Relaxed structures from a DFT study of the gas-phase oxidative addition Ir(C2H4)(acac) + SiH4 → IrH(C2H4)(SiH3)(acac); acac: acetylacetonate

They can include metastable forms and fragments. Learned potentials proposed many of the starting structures.

A free molecule (7 C, 15 H, 1 Ir, 2 O and 1 Si atoms, singlet), relaxed in ωB97X-D3(BJ):
26
pbc="F F F"
Ir 1.051 0.258 -0.501
C 1.266 2.188 -1.353
H 2.071 2.812 -0.951
H 0.278 2.659 -1.341
C 1.556 1.195 -2.314
H 0.793 0.917 -3.052
H 2.588 1.024 -2.634
C -3.312 0.312 -0.76
H -3.457 1.374 -0.511
H -4.105 -0.285 -0.292
H -3.381 0.221 -1.855
C -1.932 -0.108 -0.32
O -0.979 0.55 -0.853
C -1.789 -1.15 0.612
H -2.703 -1.607 0.99
C -0.575 -1.663 1.094
C -0.588 -2.792 2.093
H -1.605 -3.119 2.346
H -0.069 -2.464 3.007
H -0.018 -3.639 1.682
O 0.598 -1.272 0.766
H 2.532 -0.285 -0.581
Si 2.678 1.05 0.904
H 3.176 0.029 1.868
H 2.057 2.144 1.714
H 3.871 1.653 0.241
